Relaxed structures: P6/mmm TaB2(10-11) on R-3m Sr2NI(10-14)

8 cells of TaB2(10-11) on 3 of Sr2NI(10-14), with [2-1-1-3] along [20-2-1]; the film is strained by +4.0% and −1.0% in the plane and −0.6% along its normal. The learned potential PET-MAD placed the film on the substrate, for up to three pairs of terminations. DFT then relaxed up to 6 Å on each side of the interface, with the rest of the substrate held and the rest of the film rigid, and the same atoms of each slab alone.

The interface (96 B, 21 I, 21 N, 42 Sr and 48 Ta atoms), relaxed in r2SCAN+rVV10:
228
Lattice="0 8.9908 0 -12.0082 0 0 0 0 46.08" pbc="T T F"
I -8.008 2.681 7.035
I -4.006 2.681 7.035
I -0.003 2.681 7.035
Sr -10.005 5.628 7.209
Sr -6.002 5.628 7.209
Sr -2 5.628 7.209
N -8.008 7.154 7.674
N -4.005 7.154 7.674
N -0.003 7.154 7.674
Sr -10.01 8.935 7.736
Sr -6.007 8.935 7.736
Sr -2.004 8.935 7.736
Sr -8.009 7.328 10.141
Sr -4.007 7.328 10.141
Sr -0.004 7.328 10.141
I -10.007 4.502 10.328
I -6.004 4.502 10.328
I -2.002 4.502 10.328
N -10.009 0.099 10.373
N -6.007 0.099 10.373
N -2.004 0.099 10.373
Sr -12.007 1.787 10.624
Sr -8.004 1.787 10.624
Sr -4.001 1.787 10.624
Sr -10.007 0.141 13.009
Sr -6.004 0.141 13.009
Sr -2.001 0.141 13.009
N -8.005 1.863 13.325
N -4.003 1.863 13.325
N 0 1.863 13.325
I -8.005 6.358 13.325
I -4.003 6.358 13.325
I 0 6.358 13.325
Sr -10.007 3.584 13.64
Sr -6.004 3.584 13.64
Sr -2.001 3.584 13.64
Sr -8.005 1.923 15.982
Sr -4.003 1.923 15.982
Sr 0 1.923 15.982
N -10.007 3.645 16.298
N -6.004 3.645 16.298
N -2.001 3.645 16.298
I -10.007 8.14 16.298
I -6.004 8.14 16.298
I -2.001 8.14 16.298
Sr -8.005 5.366 16.613
Sr -4.003 5.366 16.613
Sr 0 5.366 16.613
Sr -10.007 3.705 18.956
Sr -6.004 3.705 18.956
Sr -2.001 3.705 18.956
I -8.005 0.931 19.271
I -4.003 0.931 19.271
I 0 0.931 19.271
N -8.005 5.427 19.271
N -4.003 5.427 19.271
N 0 5.427 19.271
Sr -10.007 7.148 19.587
Sr -6.004 7.148 19.587
Sr -2.001 7.148 19.587
Sr -8.011 5.531 21.928
Sr -4.003 5.484 21.936
Sr -11.991 5.507 21.986
I -10.042 2.742 22.234
I -6.017 2.746 22.235
N -5.991 7.176 22.211
N -10.079 7.284 22.182
I -1.954 2.694 22.34
N -1.922 7.227 22.257
Sr -12.004 8.881 22.469
Sr -3.979 8.918 22.459
Sr -8.042 8.957 22.45
N -8.136 0.302 24.853
Sr -5.947 7.316 24.901
N -3.964 8.941 24.889
I -8.051 4.76 25.116
Sr -2.134 7.229 25.07
I -4.034 4.488 25.169
Sr -9.842 7.516 25.219
Sr -6.087 1.578 25.448
Sr -9.901 2.022 25.434
I -12.002 4.698 25.388
Sr -2.319 1.678 25.625
N -11.989 0.189 25.828
Ta -11.966 0.164 27.68
B -6.817 0.219 28.148
B -0.851 6.975 28.135
B -9.813 8.08 28.128
B -3.851 1.387 28.161
B -0.836 2.454 28.153
B -9.817 3.575 28.163
B -6.812 4.714 28.184
B -3.855 5.881 28.172
B -8.099 3.572 28.52
Ta -11.991 4.713 28.501
B -2.131 5.853 28.515
B -8.102 8.068 28.505
B -5.117 0.232 28.559
Ta -8.953 1.325 28.581
B -2.088 1.325 28.588
B -11.125 2.413 28.554
Ta -5.972 2.491 28.642
Ta -3.008 3.623 28.58
B -5.12 4.732 28.586
Ta -8.949 5.815 28.567
B -11.131 6.983 28.554
Ta -5.966 6.979 28.609
Ta -2.997 8.117 28.558
B -1.693 0.315 30.137
B -10.762 1.408 30.126
B -1.717 4.826 30.144
B -10.741 5.935 30.141
B -7.739 2.57 30.196
B -4.715 3.712 30.212
B -7.738 7.059 30.174
B -4.718 8.206 30.195
Ta -0.87 2.594 30.53
Ta -9.896 3.674 30.535
Ta -0.866 7.069 30.527
Ta -9.883 8.186 30.528
Ta -6.862 0.323 30.562
Ta -3.852 1.463 30.556
Ta -6.873 4.828 30.574
Ta -3.859 5.953 30.569
B -0.015 0.329 30.787
B -0.006 4.829 30.837
B -9.033 5.939 30.849
B -9.03 1.451 30.857
B -6.01 2.586 30.881
B -3.009 3.717 30.87
B -6.016 7.078 30.865
B -2.998 8.21 30.859
B -8.621 0.401 32.239
B -5.607 1.526 32.247
B -2.605 2.65 32.243
B -11.61 3.773 32.233
B -8.627 4.891 32.236
B -5.612 6.026 32.248
B -2.603 7.152 32.244
B -11.622 8.277 32.221
Ta -1.765 0.416 32.595
Ta -10.77 1.546 32.6
Ta -7.769 2.666 32.606
Ta -4.755 3.787 32.607
Ta -1.742 4.915 32.58
Ta -10.769 6.041 32.586
Ta -7.78 7.17 32.59
Ta -4.759 8.284 32.601
B -6.903 0.427 32.936
B -3.901 1.551 32.936
B -0.899 2.674 32.936
B -9.905 3.798 32.936
B -6.903 4.922 32.936
B -3.901 6.046 32.936
B -0.899 7.17 32.936
B -9.905 8.294 32.936
B -3.508 0.517 34.311
B -0.506 1.641 34.311
B -9.512 2.765 34.311
B -6.51 3.888 34.311
B -3.508 5.012 34.311
B -0.506 6.136 34.311
B -9.512 7.26 34.311
B -6.51 8.384 34.311
Ta -8.66 0.535 34.655
Ta -5.658 1.659 34.655
Ta -2.656 2.783 34.655
Ta -11.662 3.906 34.655
Ta -8.66 5.03 34.655
Ta -5.658 6.154 34.655
Ta -2.656 7.278 34.655
Ta -11.662 8.402 34.655
B -1.804 0.554 34.995
B -10.81 1.678 34.995
B -7.808 2.802 34.995
B -4.806 3.926 34.995
B -1.804 5.05 34.995
B -10.81 6.173 34.995
B -7.808 7.297 34.995
B -4.806 8.421 34.995
B -10.407 0.619 36.379
B -7.405 1.743 36.379
B -4.402 2.867 36.379
B -1.401 3.991 36.379
B -10.407 5.115 36.379
B -7.405 6.238 36.379
B -4.402 7.362 36.379
B -1.401 8.486 36.379
Ta -3.547 0.633 36.69
Ta -0.545 1.757 36.69
Ta -9.551 2.88 36.69
Ta -6.549 4.004 36.69
Ta -3.547 5.128 36.69
Ta -0.545 6.252 36.69
Ta -9.551 7.376 36.69
Ta -6.549 8.5 36.69
B -8.694 0.632 37.055
B -5.692 1.756 37.055
B -2.69 2.879 37.055
B -11.696 4.003 37.055
B -8.694 5.127 37.055
B -5.692 6.251 37.055
B -2.69 7.375 37.055
B -11.696 8.499 37.055
Ta -10.443 0.726 38.67
Ta -7.441 1.85 38.67
Ta -4.439 2.974 38.67
Ta -1.437 4.097 38.67
Ta -10.443 5.221 38.67
Ta -7.441 6.345 38.67
Ta -4.439 7.469 38.67
Ta -1.437 8.593 38.67
B -5.306 0.739 38.815
B -2.304 1.863 38.815
B -11.31 2.987 38.815
B -8.309 4.111 38.815
B -5.306 5.234 38.815
B -2.304 6.358 38.815
B -11.31 7.482 38.815
B -8.309 8.606 38.815
B -3.577 0.7 39.075
B -0.575 1.824 39.075
B -9.581 2.947 39.075
B -6.579 4.071 39.075
B -3.577 5.195 39.075
B -0.575 6.319 39.075
B -9.581 7.443 39.075
B -6.579 8.566 39.075

The strained slab of P6/mmm TaB2(10-11) alone (96 B and 48 Ta atoms), relaxed in r2SCAN+rVV10:
144
Lattice="0 8.9908 0 -12.0082 0 0 0 0 24" pbc="T T F"
B -6.845 0.28 6.521
B -3.843 1.404 6.521
B -0.841 2.528 6.521
B -9.847 3.652 6.521
B -6.845 4.775 6.521
B -3.843 5.899 6.521
B -0.841 7.023 6.521
B -9.847 8.147 6.521
B -5.126 0.269 6.821
B -2.124 1.393 6.821
B -11.13 2.517 6.821
B -8.128 3.641 6.82
B -5.126 4.765 6.821
B -2.124 5.889 6.821
B -11.13 7.012 6.821
B -8.128 8.136 6.821
Ta -11.994 0.278 6.945
Ta -8.992 1.402 6.945
Ta -5.99 2.526 6.945
Ta -2.988 3.65 6.945
Ta -11.995 4.773 6.945
Ta -8.992 5.897 6.945
Ta -5.99 7.021 6.945
Ta -2.988 8.145 6.945
B -1.738 0.362 8.551
B -10.744 1.486 8.551
B -7.742 2.61 8.551
B -4.739 3.734 8.551
B -1.738 4.858 8.551
B -10.744 5.981 8.551
B -7.742 7.105 8.551
B -4.739 8.229 8.551
Ta -6.881 0.366 8.929
Ta -3.879 1.49 8.929
Ta -0.877 2.614 8.929
Ta -9.883 3.738 8.929
Ta -6.881 4.862 8.929
Ta -3.879 5.985 8.929
Ta -0.877 7.109 8.929
Ta -9.883 8.233 8.929
B -0.019 0.37 9.234
B -9.025 1.494 9.234
B -6.024 2.618 9.234
B -3.022 3.741 9.234
B -0.019 4.865 9.234
B -9.025 5.989 9.234
B -6.024 7.113 9.234
B -3.022 8.237 9.234
B -8.622 0.434 10.615
B -5.62 1.558 10.615
B -2.618 2.682 10.615
B -11.624 3.806 10.615
B -8.622 4.93 10.615
B -5.62 6.053 10.615
B -2.618 7.177 10.615
B -11.624 8.301 10.615
Ta -1.77 0.446 10.973
Ta -10.776 1.57 10.973
Ta -7.774 2.694 10.973
Ta -4.772 3.818 10.973
Ta -1.77 4.942 10.973
Ta -10.776 6.066 10.973
Ta -7.774 7.189 10.973
Ta -4.772 8.313 10.973
B -6.912 0.458 11.313
B -3.91 1.582 11.313
B -0.908 2.706 11.313
B -9.914 3.83 11.313
B -6.912 4.954 11.313
B -3.91 6.077 11.313
B -0.908 7.201 11.313
B -9.914 8.325 11.313
B -3.517 0.548 12.689
B -0.515 1.672 12.689
B -9.521 2.796 12.689
B -6.519 3.92 12.689
B -3.517 5.044 12.689
B -0.515 6.168 12.689
B -9.521 7.291 12.689
B -6.519 8.415 12.689
Ta -8.669 0.566 13.032
Ta -5.667 1.69 13.032
Ta -2.665 2.814 13.032
Ta -11.671 3.938 13.032
Ta -8.669 5.062 13.032
Ta -5.667 6.185 13.032
Ta -2.665 7.309 13.032
Ta -11.671 8.433 13.032
B -1.813 0.586 13.372
B -10.819 1.709 13.372
B -7.817 2.833 13.372
B -4.816 3.957 13.372
B -1.813 5.081 13.372
B -10.819 6.205 13.372
B -7.817 7.329 13.372
B -4.816 8.453 13.372
B -10.416 0.651 14.756
B -7.414 1.774 14.756
B -4.412 2.898 14.756
B -1.41 4.022 14.756
B -10.416 5.146 14.756
B -7.414 6.27 14.756
B -4.412 7.394 14.756
B -1.41 8.518 14.756
Ta -3.556 0.664 15.068
Ta -0.554 1.788 15.068
Ta -9.56 2.912 15.068
Ta -6.558 4.036 15.068
Ta -3.556 5.16 15.068
Ta -0.554 6.283 15.068
Ta -9.56 7.407 15.068
Ta -6.558 8.531 15.068
B -8.703 0.663 15.432
B -5.701 1.787 15.432
B -2.699 2.911 15.432
B -11.705 4.035 15.432
B -8.703 5.158 15.432
B -5.701 6.282 15.432
B -2.699 7.406 15.432
B -11.705 8.53 15.432
Ta -10.453 0.757 17.048
Ta -7.451 1.881 17.048
Ta -4.449 3.005 17.048
Ta -1.447 4.129 17.048
Ta -10.453 5.253 17.048
Ta -7.451 6.376 17.048
Ta -4.449 7.5 17.048
Ta -1.447 8.624 17.048
B -5.316 0.77 17.193
B -2.314 1.894 17.193
B -11.32 3.018 17.193
B -8.318 4.142 17.193
B -5.316 5.266 17.193
B -2.314 6.39 17.193
B -11.32 7.514 17.193
B -8.318 8.637 17.193
B -3.586 0.731 17.452
B -0.584 1.855 17.452
B -9.59 2.979 17.452
B -6.588 4.103 17.452
B -3.586 5.226 17.452
B -0.584 6.35 17.452
B -9.59 7.474 17.452
B -6.588 8.598 17.452
